Relaxed structures: ZrV15C8S8

A second Zr atom was put on V sites at different distances from the first, in Zr-doped V2CS. All runs used one cell of 32 atoms, in which the atoms and the lattice relaxed.

ZrV15C8S8 (P3m1), relaxed in r2SCAN:
{"group": "P3m1", "cell": {"a": 6.302, "c": 10.738}, "sites": [["C", "1b", "1/3", "2/3", 0.0029], ["C", "1b", "1/3", "2/3", 0.5011], ["C", "3d", 0.3331, 0.1666, 0.0018], ["C", "3d", 0.344, 0.172, 0.4917], ["S", "1a", 0, 0, 0.2495], ["S", "1c", "2/3", "1/3", 0.7502], ["S", "3d", 0.0019, 0.5009, 0.2473], ["S", "3d", 0.1727, 0.3455, 0.7576], ["V", "1a", 0, 0, 0.9115], ["V", "1c", "2/3", "1/3", 0.094], ["V", "1c", "2/3", "1/3", 0.4003], ["V", "3d", 0.0006, 0.5003, 0.9125], ["V", "3d", 0.1661, 0.3323, 0.094], ["V", "3d", 0.1709, 0.3419, 0.402], ["V", "3d", 0.5009, 0.0018, 0.5888], ["Zr", "1a", 0, 0, 0.6035]]}

ZrV15C8S8 (P3m1), relaxed in PBEsol:
{"group": "P3m1", "cell": {"a": 6.197, "c": 10.753}, "sites": [["C", "1b", "1/3", "2/3", 0.0029], ["C", "1b", "1/3", "2/3", 0.5012], ["C", "3d", 0.333, 0.1665, 0.0018], ["C", "3d", 0.3441, 0.172, 0.4914], ["S", "1a", 0, 0, 0.2497], ["S", "1c", "2/3", "1/3", 0.7508], ["S", "3d", 0.0023, 0.5012, 0.2475], ["S", "3d", 0.1731, 0.3463, 0.7574], ["V", "1a", 0, 0, 0.9082], ["V", "1c", "2/3", "1/3", 0.0965], ["V", "1c", "2/3", "1/3", 0.3977], ["V", "3d", 0.1659, 0.3318, 0.0958], ["V", "3d", 0.1705, 0.341, 0.4008], ["V", "3d", 0.5, 0.0001, 0.9104], ["V", "3d", 0.502, 0.004, 0.5911], ["Zr", "1a", 0, 0, 0.604]]}

ZrV15C8S8 (P3m1), relaxed in r2SCAN+D3(BJ)-ATM:
{"group": "P3m1", "cell": {"a": 6.279, "c": 10.706}, "sites": [["C", "1b", "1/3", "2/3", 0.0029], ["C", "1b", "1/3", "2/3", 0.5012], ["C", "3d", 0.3331, 0.1666, 0.0017], ["C", "3d", 0.3441, 0.1721, 0.4917], ["S", "1a", 0, 0, 0.2496], ["S", "1c", "2/3", "1/3", 0.7504], ["S", "3d", 0.0019, 0.5009, 0.2473], ["S", "3d", 0.1728, 0.3455, 0.7575], ["V", "1a", 0, 0, 0.911], ["V", "1c", "2/3", "1/3", 0.0943], ["V", "1c", "2/3", "1/3", 0.3999], ["V", "3d", 0.0006, 0.5003, 0.9121], ["V", "3d", 0.1661, 0.3323, 0.0943], ["V", "3d", 0.1709, 0.3417, 0.4017], ["V", "3d", 0.501, 0.0019, 0.5894], ["Zr", "1a", 0, 0, 0.6034]]}

ZrV7C4S4 (C2/m), close pair, relaxed in r2SCAN:
{"group": "C2/m", "cell": {"a": 10.999, "b": 6.369, "c": 10.836, "beta": 90.04}, "sites": [["C", "4g", 0, 0.2501, 0], ["C", "4h", 0, 0.2338, 0.5], ["C", "4i", 0.2451, 0, 0.4931], ["C", "4i", 0.2495, 0.5, 0.0006], ["S", "4i", 0.0842, 0, 0.7537], ["S", "4i", 0.0896, 0.5, 0.7581], ["S", "8j", 0.1699, 0.2419, 0.2401], ["V", "4i", 0.083, 0.5, 0.0879], ["V", "4i", 0.0832, 0, 0.4058], ["V", "4i", 0.0838, 0, 0.0878], ["V", "8j", 0.1668, 0.2498, 0.9122], ["V", "8j", 0.1687, 0.2459, 0.5937], ["Zr", "4i", 0.0852, 0.5, 0.3919]]}

ZrV7C4S4 (C2/m), close pair, relaxed in PBEsol:
{"group": "C2/m", "cell": {"a": 10.804, "b": 6.248, "c": 10.861, "beta": 90.02}, "sites": [["C", "4g", 0, 0.2506, 0], ["C", "4h", 0, 0.2333, 0.5], ["C", "4i", 0.2448, 0, 0.492], ["C", "4i", 0.2497, 0.5, 0.0007], ["S", "4i", 0.0844, 0, 0.7537], ["S", "4i", 0.0897, 0.5, 0.7578], ["S", "8j", 0.1704, 0.2418, 0.2403], ["V", "4i", 0.0818, 0, 0.4018], ["V", "4i", 0.0829, 0.5, 0.0921], ["V", "4i", 0.0832, 0, 0.0912], ["V", "8j", 0.1664, 0.2502, 0.9096], ["V", "8j", 0.1669, 0.244, 0.5952], ["Zr", "4i", 0.0851, 0.5, 0.392]]}

ZrV7C4S4 (C2/m), close pair, relaxed in r2SCAN+D3(BJ)-ATM:
{"group": "C2/m", "cell": {"a": 10.952, "b": 6.339, "c": 10.814, "beta": 90.03}, "sites": [["C", "4g", 0, 0.2503, 0], ["C", "4h", 0, 0.2336, 0.5], ["C", "4i", 0.245, 0, 0.4929], ["C", "4i", 0.2495, 0.5, 0.0007], ["S", "4i", 0.0842, 0, 0.7536], ["S", "4i", 0.0896, 0.5, 0.758], ["S", "8j", 0.17, 0.2419, 0.2402], ["V", "4i", 0.083, 0, 0.405], ["V", "4i", 0.0831, 0.5, 0.0888], ["V", "4i", 0.0836, 0, 0.0885], ["V", "8j", 0.1667, 0.2499, 0.9116], ["V", "8j", 0.1684, 0.2456, 0.5942], ["Zr", "4i", 0.0852, 0.5, 0.3919]]}

ZrV7C4S4 (P-3m1), middle pair, relaxed in r2SCAN:
{"group": "P-3m1", "cell": {"a": 6.369, "c": 10.831}, "sites": [["C", "1a", 0, 0, 0], ["C", "1b", 0, 0, 0.5], ["C", "3e", 0, 0.5, 0], ["C", "3f", 0, 0.5, 0.5], ["S", "2d", "1/3", "2/3", 0.7516], ["S", "6i", 0.1596, 0.3192, 0.2399], ["V", "2d", "1/3", "2/3", 0.0879], ["V", "6i", 0.164, 0.328, 0.5923], ["V", "6i", 0.1665, 0.3331, 0.912], ["Zr", "2d", "1/3", "2/3", 0.3892]]}

ZrV7C4S4 (P-3m1), middle pair, relaxed in PBEsol:
{"group": "P-3m1", "cell": {"a": 6.248, "c": 10.865}, "sites": [["C", "1a", 0, 0, 0], ["C", "1b", 0, 0, 0.5], ["C", "3e", 0, 0.5, 0], ["C", "3f", 0, 0.5, 0.5], ["S", "2d", "1/3", "2/3", 0.2519], ["S", "6i", 0.1591, 0.3182, 0.7402], ["V", "2d", "1/3", "2/3", 0.5922], ["V", "6i", 0.1652, 0.3304, 0.0947], ["V", "6i", 0.1672, 0.3344, 0.4094], ["Zr", "2d", "1/3", "2/3", 0.8883]]}

ZrV7C4S4 (P-3m1), middle pair, relaxed in r2SCAN+D3(BJ)-ATM:
{"group": "P-3m1", "cell": {"a": 6.341, "c": 10.808}, "sites": [["C", "1a", 0, 0, 0], ["C", "1b", 0, 0, 0.5], ["C", "3e", 0, 0.5, 0], ["C", "3f", 0, 0.5, 0.5], ["S", "2d", "1/3", "2/3", 0.7516], ["S", "6i", 0.1595, 0.3191, 0.24], ["V", "2d", "1/3", "2/3", 0.0886], ["V", "6i", 0.1641, 0.3283, 0.5929], ["V", "6i", 0.1666, 0.3333, 0.9115], ["Zr", "2d", "1/3", "2/3", 0.3891]]}

ZrV7C4S4 (Cmc21), far pair, relaxed in r2SCAN:
{"group": "Cmc2_1", "cell": {"a": 6.351, "b": 10.998, "c": 10.853}, "sites": [["C", "4a", 0, 0.2452, 0.4951], ["C", "4a", 0, 0.2499, 0.0029], ["C", "8b", 0.2421, 0.0032, 0.4937], ["S", "4a", 0, 0.084, 0.748], ["S", "4a", 0, 0.4111, 0.2575], ["S", "8b", 0.2425, 0.1706, 0.2547], ["V", "4a", 0, 0.083, 0.0891], ["V", "4a", 0, 0.084, 0.406], ["V", "4a", 0, 0.4113, 0.9069], ["V", "8b", 0.2443, 0.1687, 0.9072], ["V", "8b", 0.249, 0.167, 0.5898], ["Zr", "4a", 0, 0.418, 0.6038]]}

ZrV7C4S4 (Cmc21), far pair, relaxed in PBEsol:
{"group": "Cmc2_1", "cell": {"a": 6.243, "b": 10.814, "c": 10.86}, "sites": [["C", "4a", 0, 0.2449, 0.4946], ["C", "4a", 0, 0.25, 0.0033], ["C", "8b", 0.2423, 0.0031, 0.4933], ["S", "4a", 0, 0.0843, 0.7486], ["S", "4a", 0, 0.4107, 0.2574], ["S", "8b", 0.2423, 0.171, 0.2547], ["V", "4a", 0, 0.0818, 0.0924], ["V", "4a", 0, 0.0835, 0.403], ["V", "4a", 0, 0.4117, 0.9042], ["V", "8b", 0.2444, 0.1684, 0.9059], ["V", "8b", 0.2471, 0.1661, 0.5921], ["Zr", "4a", 0, 0.4179, 0.6044]]}

ZrV7C4S4 (Cmc21), far pair, relaxed in r2SCAN+D3(BJ)-ATM:
{"group": "Cmc2_1", "cell": {"a": 6.326, "b": 10.956, "c": 10.824}, "sites": [["C", "4a", 0, 0.2501, 0.497], ["C", "4a", 0, 0.2549, 0.005], ["C", "8b", 0.2421, 0.4968, 0.0064], ["S", "4a", 0, 0.0889, 0.2425], ["S", "4a", 0, 0.416, 0.7519], ["S", "8b", 0.2425, 0.3294, 0.2454], ["V", "4a", 0, 0.0887, 0.5936], ["V", "4a", 0, 0.4161, 0.0945], ["V", "4a", 0, 0.417, 0.4102], ["V", "8b", 0.2443, 0.3314, 0.5931], ["V", "8b", 0.2488, 0.3331, 0.9097], ["Zr", "4a", 0, 0.0821, 0.8962]]}
